Relaxed point defects in AgCuHgGeSe4 (I-4)

Each is one defect in a periodic cell, named by the atoms that it adds and removes. Nearby atoms may have rearranged, and its site needn't be the most stable one. Unless it was free, the lattice is the bulk crystal's, which may come from another functional.

One Cu vacancy (Ag12Cu11Ge12Hg12Se48, charge -1), relaxed in r2SCAN:
95
Lattice="-8.8819 -8.8819 -5.6624 8.8819 -8.8819 -5.6624 5.9213 -5.9213 11.3248" pbc="T T T"
Se 1.714 -16.327 -9.947
Hg -0.071 -14.92 -8.402
Se 1.468 -18.85 -6.997
Se -4.394 -13.106 -7.018
Se 1.523 -13.14 -7.033
Cu 0.015 -11.865 -5.674
Cu 5.904 -11.843 -5.651
Ag 2.945 -8.903 -5.656
Ag 8.865 -8.884 -5.637
Ag 2.891 -14.882 -5.539
Se 4.625 -19.285 -4.288
Se 1.071 -16.282 -4.323
Se -1.26 -13.366 -4.285
Se 4.656 -13.387 -4.297
Se -4.655 -10.328 -4.296
Se 1.236 -10.337 -4.278
Se 7.152 -10.332 -4.277
Se -1.252 -7.44 -4.282
Se 4.649 -7.443 -4.301
Hg 2.847 -17.689 -2.92
Ge 0.014 -14.8 -2.821
Ge 5.919 -14.796 -2.81
Hg -2.961 -11.867 -2.828
Hg 2.976 -11.845 -2.813
Ge -5.926 -8.909 -2.831
Ge -0.008 -8.887 -2.817
Ge 5.918 -8.861 -2.83
Hg -2.977 -5.933 -2.813
Hg 2.956 -5.928 -2.827
Hg 8.954 -11.754 -2.741
Se 4.472 -21.979 -1.366
Se 4.46 -16.07 -1.39
Se -1.464 -16.031 -1.376
Se 1.437 -13.541 -1.351
Se 7.348 -13.525 -1.367
Se -1.464 -10.118 -1.357
Se 4.49 -10.145 -1.372
Se -4.505 -7.621 -1.368
Se 1.436 -7.638 -1.355
Se -1.451 -4.208 -1.365
Se 7.388 -7.792 -1.325
Ag 11.741 -11.77 -0.085
Ag 5.984 -5.986 -0.085
Ag 5.896 -17.767 0.002
Cu 2.964 -14.81 0.002
Cu 8.864 -14.788 0.003
Ag -0.015 -11.831 0.007
Cu -2.995 -8.873 0.017
Cu 2.981 -8.886 0.002
Ag -0.009 -5.92 0.017
Cu 2.958 -2.968 0.008
Ag 5.979 -11.778 0.105
Se 7.794 -10.372 1.329
Se 4.225 -19.23 1.398
Se 1.709 -16.334 1.375
Se 7.625 -16.334 1.364
Se -1.728 -13.276 1.378
Se 4.216 -13.272 1.361
Se 10.126 -13.28 1.381
Se 1.712 -10.399 1.375
Se -1.723 -7.36 1.383
Se 4.234 -7.361 1.38
Se 1.693 -4.473 1.395
Hg 6.031 -8.961 2.734
Ge 2.962 -17.783 2.834
Ge 8.859 -17.787 2.838
Hg -0.01 -14.805 2.827
Hg 5.916 -14.814 2.823
Hg 11.818 -14.809 2.827
Ge -2.991 -11.83 2.83
Ge 2.969 -11.839 2.835
Ge 8.855 -11.845 2.844
Hg -0.006 -8.884 2.837
Ge 2.968 -5.927 2.828
Se 4.403 -16.526 4.29
Se 10.303 -16.532 4.293
Se 1.515 -13.082 4.289
Se 7.423 -13.107 4.304
Se -1.536 -10.593 4.292
Se 4.412 -10.569 4.271
Se 10.317 -10.602 4.292
Se 1.51 -7.162 4.292
Se 4.361 -4.657 4.317
Ag 8.869 -8.871 5.633
Ag 2.966 -14.796 5.65
Cu -0.014 -11.84 5.667
Cu 5.906 -11.83 5.664
Cu 11.837 -11.839 5.668
Ag 2.951 -8.882 5.655
Cu 5.899 -5.909 5.667
Se 1.245 -10.321 7.029
Se 7.172 -10.318 7.034
Se 4.663 -7.444 7.041
Ge 5.918 -8.885 8.5
Se 7.354 -7.633 9.963

One Ag vacancy (Ag11Cu12Ge12Hg12Se48, charge -1), relaxed in r2SCAN:
95
Lattice="-8.8819 -8.8819 -5.6624 8.8819 -8.8819 -5.6624 5.9213 -5.9213 11.3248" pbc="T T T"
Hg 0.085 -14.914 -8.617
Se 1.529 -19.023 -7.056
Se 1.5 -13.119 -7.084
Se -4.435 -13.043 -7.028
Cu 0.021 -17.769 -5.679
Ag -2.972 -14.781 -5.706
Ag 2.968 -14.774 -5.663
Cu 0.023 -11.86 -5.677
Cu -5.999 -11.757 -5.723
Cu 5.993 -11.768 -5.602
Se 7.269 -10.123 -4.432
Se -7.267 -7.638 -4.429
Se 4.663 -19.298 -4.275
Se 1.262 -16.24 -4.293
Se -1.248 -13.364 -4.297
Se 4.706 -13.336 -4.299
Se -4.679 -10.32 -4.297
Se 1.255 -10.32 -4.302
Se -1.253 -7.447 -4.295
Se 4.685 -7.435 -4.292
Hg 8.795 -11.721 -2.954
Hg -2.976 -11.834 -2.852
Ge -5.942 -8.861 -2.863
Ge 5.958 -8.896 -2.863
Hg 2.968 -17.764 -2.825
Ge 0.002 -14.805 -2.831
Ge 5.931 -14.781 -2.816
Hg 2.974 -11.841 -2.844
Ge 0.001 -8.883 -2.83
Hg -2.962 -5.909 -2.826
Hg 2.98 -5.922 -2.844
Se -1.438 -16.052 -1.366
Se 4.482 -16.031 -1.357
Se 1.437 -13.54 -1.374
Se 7.409 -13.521 -1.403
Se -1.451 -10.125 -1.369
Se 4.511 -10.141 -1.392
Se -4.497 -7.625 -1.384
Se 1.445 -7.636 -1.367
Se 7.367 -7.627 -1.382
Se -1.449 -4.202 -1.37
Se 4.689 -22.072 -1.231
Cu 3.052 -20.804 -0.055
Ag 0.027 -17.764 -0.003
Ag 5.906 -17.776 0.013
Cu 2.94 -14.792 0.016
Cu 8.898 -14.801 0
Ag -0.013 -11.837 0.017
Ag 5.942 -11.848 -0.002
Ag 11.823 -11.848 0.007
Cu -2.983 -8.875 0.01
Cu 2.989 -8.893 -0.01
Ag 0.004 -5.907 0.007
Se 4.206 -19.227 1.382
Se 1.687 -16.291 1.413
Se 7.635 -16.32 1.366
Se -1.712 -13.283 1.394
Se 4.216 -13.276 1.373
Se 10.164 -13.317 1.418
Se 1.725 -10.399 1.368
Se 7.66 -10.403 1.375
Se -1.722 -7.351 1.375
Se 4.217 -7.347 1.362
Se 1.704 -4.443 1.367
Ge 2.961 -17.765 2.827
Ge 8.893 -17.76 2.837
Hg 5.926 -14.805 2.832
Ge 2.948 -11.856 2.843
Ge 8.91 -11.847 2.84
Hg -0.017 -8.894 2.834
Hg 5.923 -8.889 2.82
Ge 2.949 -5.901 2.817
Hg -0.116 -14.906 2.941
Ge -2.976 -11.862 2.868
Hg 11.968 -14.717 2.951
Se 4.405 -16.517 4.294
Se 10.351 -16.517 4.288
Se 1.487 -13.101 4.281
Se 7.447 -13.08 4.294
Se -1.515 -10.6 4.304
Se 4.397 -10.594 4.294
Se 10.363 -10.622 4.315
Se 1.524 -7.174 4.28
Se 4.4 -4.673 4.291
Ag 2.944 -14.797 5.645
Ag 8.902 -14.803 5.647
Cu -0.064 -11.926 5.725
Cu 5.922 -11.837 5.673
Ag 2.942 -8.893 5.685
Cu 5.912 -5.92 5.682
Se 1.212 -10.35 7.024
Se 7.18 -10.305 7.047
Se 4.662 -7.449 7.049
Ge 5.942 -8.861 8.526
Se 7.156 -7.532 10.096
